Relaxed surfaces of PdZn26O27 (I4/mmm)

Miller indices refer to the conventional cell with roughly a = 9.0 Å, c = 13.1 Å. A slab's termination, or an adsorbate's site, needn't be the most stable one. Unless it was free, the lattice is the bulk crystal's, which may come from another functional.

A (001) slab (54 O, 2 Pd and 52 Zn atoms), relaxed in r2SCAN:
108
Lattice="8.996 0 0 0 8.996 0 0 0 25.9445" pbc="T T F"
O 8.954 1.453 6.719
O 8.958 7.38 6.693
O 8.919 4.417 6.979
Zn 7.796 5.942 7.038
Zn 7.793 2.897 7.052
Zn 7.884 8.91 7.084
Zn 1.712 1.401 7.406
Zn 1.713 7.405 7.396
Zn 4.674 1.387 7.55
O 3.068 2.906 7.539
O 5.959 2.902 7.513
Zn 1.728 4.401 7.481
Zn 4.656 4.4 7.548
O 3.07 5.899 7.53
O 5.962 5.898 7.503
Zn 4.677 7.414 7.544
O 3.075 8.905 7.505
O 6.002 8.9 7.495
O 1.479 1.406 9.546
O 1.48 7.392 9.524
Pd 0.051 8.896 9.524
Zn 6.143 2.9 9.615
O 1.529 4.4 9.638
Zn 6.146 5.892 9.603
Zn 6.131 8.897 9.592
O 4.583 1.39 9.684
Zn 3.096 2.892 9.663
O 4.586 4.402 9.692
Zn 3.095 5.908 9.654
O 4.582 7.411 9.665
Zn 3.087 8.899 9.655
O 7.642 1.388 9.792
Zn 0.071 2.923 9.834
O 7.622 4.393 9.811
Zn 0.071 5.869 9.818
O 7.645 7.402 9.762
Zn 4.603 4.393 11.742
O 3.033 5.963 11.747
Zn 4.589 1.393 11.83
O 3.027 2.853 11.754
O 6.1 2.854 11.807
O 6.099 5.956 11.792
Zn 4.59 7.403 11.799
O 3.043 8.885 11.79
Zn 1.568 1.361 11.926
Zn 7.581 1.355 11.899
O 0.122 2.885 11.917
Zn 1.617 4.402 11.876
Zn 7.544 4.399 11.879
O 0.122 5.926 11.897
Zn 1.563 7.437 11.91
Zn 7.588 7.44 11.876
O 6.059 8.878 11.885
O 0.098 8.881 12.159
O 4.564 4.415 13.728
O 4.561 1.381 14.002
Zn 0.082 2.866 14.008
Zn 3.122 2.909 14.01
Zn 6.034 2.902 13.987
O 1.608 4.439 13.989
O 7.564 4.439 13.97
Zn 0.084 5.934 14.009
Zn 3.119 5.88 13.976
Zn 6.04 5.885 13.959
O 1.639 1.421 14.096
O 7.533 1.421 14.08
O 1.646 7.35 14.139
O 7.531 7.344 14.133
O 4.567 7.36 14.098
Zn 0.076 8.92 14.144
Zn 3.086 8.907 14.086
Zn 6.071 8.906 14.055
O 0.076 2.943 16.075
O 3.085 2.966 16.125
O 6.067 2.964 16.094
Zn 1.552 4.388 16.068
Zn 7.602 4.388 16.052
O 0.083 5.846 16.249
Zn 1.591 7.412 16.232
Zn 4.581 7.405 16.231
Zn 7.57 7.413 16.223
O 0.085 8.903 16.195
O 3.093 8.9 16.221
O 6.068 8.901 16.202
Zn 1.575 1.467 16.283
Zn 4.58 1.453 16.294
Zn 7.578 1.464 16.271
O 6.085 5.796 16.341
Pd 4.579 4.368 16.363
O 3.075 5.797 16.363
O 7.584 7.385 18.347
Zn 0.083 8.973 18.338
Zn 3.097 8.994 18.342
Zn 6.066 8.991 18.336
O 1.581 1.283 18.384
O 4.583 1.322 18.392
O 7.581 1.28 18.373
Zn 0.084 6.045 18.405
O 1.582 7.387 18.357
O 4.588 7.392 18.381
Zn 3.088 6.03 18.49
Zn 6.08 6.029 18.479
Zn 1.625 3.116 18.848
Zn 7.575 3.114 18.834
Zn 4.593 3.205 18.802
O 0.1 4.24 18.907
O 3.062 4.279 19.194
O 6.131 4.274 19.168

A (100) slab (81 O, 3 Pd and 78 Zn atoms), relaxed in r2SCAN:
162
Lattice="8.996 0 0 0 13.1019 0 0 0 29.2261" pbc="T T F"
O 2.887 1.881 7.143
O 6.109 1.881 7.143
O 2.887 11.221 7.143
O 6.109 11.221 7.143
Zn 3.059 0 7.286
Zn 5.937 0 7.286
Zn 4.498 2.737 7.732
Zn 4.498 10.365 7.732
Zn 1.594 2.089 8.522
Zn 7.401 2.089 8.522
Zn 1.594 11.013 8.522
Zn 7.401 11.013 8.522
O 4.498 4.528 8.681
O 4.498 8.574 8.681
O 1.454 0 8.841
O 4.498 0 8.755
O 7.542 0 8.841
Zn 4.498 6.551 8.792
O 0 3.036 9.02
O 0 10.066 9.02
Zn 3.059 0 10.071
Zn 5.937 0 10.071
Zn 0 4.611 10.065
Zn 0 8.491 10.065
Pd 0 0 10.209
O 2.844 2.348 10.19
O 6.152 2.348 10.19
Zn 3.083 4.386 10.157
Zn 5.913 4.386 10.157
O 0 6.551 10.188
O 3.047 6.551 10.211
O 5.949 6.551 10.211
Zn 3.083 8.716 10.157
Zn 5.913 8.716 10.157
O 2.844 10.753 10.19
O 6.152 10.753 10.19
Zn 4.498 2.17 11.473
Zn 1.518 6.551 11.539
Zn 7.478 6.551 11.539
Zn 4.498 10.932 11.473
O 1.492 0 11.63
O 4.498 0 11.597
O 7.504 0 11.63
Zn 1.539 2.216 11.647
Zn 7.457 2.216 11.647
O 1.491 4.409 11.569
O 7.505 4.409 11.569
O 1.491 8.693 11.569
O 7.505 8.693 11.569
Zn 1.539 10.886 11.647
Zn 7.457 10.886 11.647
O 4.498 4.339 11.714
Zn 4.498 6.551 11.67
O 4.498 8.763 11.714
O 0 2.215 12.995
O 0 10.886 12.995
Zn 0 0 13.115
Zn 3.005 0 13.099
Zn 5.991 0 13.099
O 2.972 2.101 13.103
O 6.024 2.101 13.103
Zn 0 4.402 13.082
Zn 0 8.7 13.082
O 2.972 11.001 13.103
O 6.024 11.001 13.103
Zn 3.025 4.316 13.157
Zn 5.971 4.316 13.157
O 0 6.551 13.151
O 2.994 6.551 13.17
O 6.002 6.551 13.17
Zn 3.025 8.786 13.157
Zn 5.971 8.786 13.157
O 1.449 0 14.613
O 4.498 0 14.613
O 7.547 0 14.613
Zn 4.498 2.067 14.613
Zn 1.523 2.169 14.613
Zn 7.473 2.169 14.613
O 4.498 4.025 14.613
O 1.496 4.301 14.613
O 7.5 4.301 14.613
Zn 1.477 6.551 14.613
Pd 4.498 6.551 14.613
Zn 7.519 6.551 14.613
O 1.496 8.801 14.613
O 7.5 8.801 14.613
O 4.498 9.077 14.613
Zn 1.523 10.933 14.613
Zn 7.473 10.933 14.613
Zn 4.498 11.034 14.613
Zn 0 0 16.111
Zn 3.005 0 16.127
Zn 5.991 0 16.127
O 2.972 2.101 16.123
O 6.024 2.101 16.123
Zn 3.025 4.316 16.069
Zn 5.971 4.316 16.069
Zn 0 4.402 16.144
O 0 6.551 16.075
O 2.994 6.551 16.056
O 6.002 6.551 16.056
Zn 0 8.7 16.144
Zn 3.025 8.786 16.069
Zn 5.971 8.786 16.069
O 2.972 11.001 16.123
O 6.024 11.001 16.123
O 0 2.215 16.231
O 0 10.886 16.231
O 4.498 4.339 17.512
O 4.498 8.763 17.512
O 1.492 0 17.596
O 4.498 0 17.629
O 7.504 0 17.596
Zn 1.539 2.216 17.579
Zn 7.457 2.216 17.579
Zn 4.498 6.551 17.556
Zn 1.539 10.886 17.579
Zn 7.457 10.886 17.579
O 1.491 4.409 17.657
O 7.505 4.409 17.657
Zn 1.518 6.551 17.687
Zn 7.478 6.551 17.687
O 1.491 8.693 17.657
O 7.505 8.693 17.657
Zn 4.498 2.17 17.753
Zn 4.498 10.932 17.753
Pd 0 0 19.018
O 2.844 2.348 19.036
O 6.152 2.348 19.036
O 0 6.551 19.038
O 3.047 6.551 19.015
O 5.949 6.551 19.015
O 2.844 10.753 19.036
O 6.152 10.753 19.036
Zn 3.083 4.386 19.069
Zn 5.913 4.386 19.069
Zn 3.083 8.716 19.069
Zn 5.913 8.716 19.069
Zn 3.059 0 19.155
Zn 5.937 0 19.155
Zn 0 4.611 19.161
Zn 0 8.491 19.161
O 0 3.036 20.206
O 0 10.066 20.206
O 1.454 0 20.385
O 7.542 0 20.385
Zn 4.498 6.551 20.435
O 4.498 0 20.471
O 4.498 4.528 20.545
O 4.498 8.574 20.545
Zn 1.594 2.089 20.704
Zn 7.401 2.089 20.704
Zn 1.594 11.013 20.704
Zn 7.401 11.013 20.704
Zn 4.498 2.737 21.495
Zn 4.498 10.365 21.495
Zn 3.059 0 21.94
Zn 5.937 0 21.94
O 2.887 1.881 22.083
O 6.109 1.881 22.083
O 2.887 11.221 22.083
O 6.109 11.221 22.083
